Relaxed surfaces of Pr2LiNi2 (Immm)

Miller indices refer to the conventional cell with roughly a = 4.3 Å, b = 5.6 Å, c = 8.7 Å. A slab's termination, or an adsorbate's site, needn't be the most stable one. Unless it was free, the lattice is the bulk crystal's, which may come from another functional.

A (011) slab with N added as an adsorbate (4 Li, 1 N, 8 Ni and 8 Pr atoms), relaxed in RPBE with the first 15 atoms held:
21
Lattice="5.6169 0 0 2.2384 8.0307 0 0 0 25.3562" pbc="T T F"
Li 3.364 6.146 6.552
Pr 1.964 3.174 7.867
Pr 6.034 7.293 8
Ni 4.703 4.435 8.132
Ni 0.987 0.307 8.254
Ni 6.222 4.974 9.896
Pr 5.012 2.141 10.02
Pr 3.32 6.082 9.988
Ni 2.381 1.001 10.07
Li 2.348 3.378 11.408
Li 6.342 7.367 11.448
Pr 1.44 0.574 12.836
Ni 4.071 1.714 12.786
Pr 5.371 4.664 12.868
Ni 2.469 5.771 12.96
Ni 5.43 2.164 14.571
Ni 3.91 6.452 14.71
Pr 2.677 3.608 15.01
Pr 6.714 7.56 15
N 6.023 3.754 15.163
Li 5.307 4.973 16.402

A (011) slab with N added as an adsorbate (4 Li, 1 N, 8 Ni and 8 Pr atoms), relaxed in RPBE with the first 15 atoms held:
21
Lattice="5.6169 0 0 2.2384 8.0307 0 0 0 25.3562" pbc="T T F"
Li 3.364 6.146 6.552
Pr 1.964 3.174 7.867
Pr 6.034 7.293 8
Ni 4.703 4.435 8.132
Ni 0.987 0.307 8.254
Ni 6.222 4.974 9.896
Pr 5.012 2.141 10.02
Pr 3.32 6.082 9.988
Ni 2.381 1.001 10.07
Li 2.348 3.378 11.408
Li 6.342 7.367 11.448
Pr 1.44 0.574 12.836
Ni 4.071 1.714 12.786
Pr 5.371 4.664 12.868
Ni 2.469 5.771 12.96
Ni 5.491 2.299 14.574
N 7.011 5.323 14.577
Ni 3.896 6.489 14.79
Pr 2.641 3.431 15.007
Pr 6.642 7.558 15.113
Li 5.583 4.734 15.919

A (011) slab with N added as an adsorbate (4 Li, 1 N, 8 Ni and 8 Pr atoms), relaxed in RPBE with the first 15 atoms held:
21
Lattice="5.6169 0 0 2.2384 8.0307 0 0 0 25.3562" pbc="T T F"
Li 3.364 6.146 6.552
Pr 1.964 3.174 7.867
Pr 6.034 7.293 8
Ni 4.703 4.435 8.132
Ni 0.987 0.307 8.254
Ni 6.222 4.974 9.896
Pr 5.012 2.141 10.02
Pr 3.32 6.082 9.988
Ni 2.381 1.001 10.07
Li 2.348 3.378 11.408
Li 6.342 7.367 11.448
Pr 1.44 0.574 12.836
Ni 4.071 1.714 12.786
Pr 5.371 4.664 12.868
Ni 2.469 5.771 12.96
Ni 5.542 2.371 14.562
N 1.947 5.566 14.896
Ni 3.81 6.317 14.871
Pr 2.741 3.382 15.015
Pr 6.592 7.656 15.108
Li 5.794 4.806 15.949

A (011) slab (4 Li, 8 Ni and 8 Pr atoms), relaxed in RPBE with the first 15 atoms held:
20
Lattice="5.6169 0 0 2.2384 8.0307 0 0 0 25.3562" pbc="T T F"
Li 3.364 6.146 6.552
Pr 1.964 3.174 7.867
Pr 6.034 7.293 8
Ni 4.703 4.435 8.132
Ni 0.987 0.307 8.254
Ni 6.222 4.974 9.896
Pr 5.012 2.141 10.02
Pr 3.32 6.082 9.988
Ni 2.381 1.001 10.07
Li 2.348 3.378 11.408
Li 6.342 7.367 11.448
Pr 1.44 0.574 12.836
Ni 4.071 1.714 12.786
Pr 5.371 4.664 12.868
Ni 2.469 5.771 12.96
Ni 5.466 2.409 14.61
Ni 3.977 6.316 14.725
Pr 2.663 3.457 14.857
Pr 6.72 7.58 14.986
Li 5.324 4.603 16.3
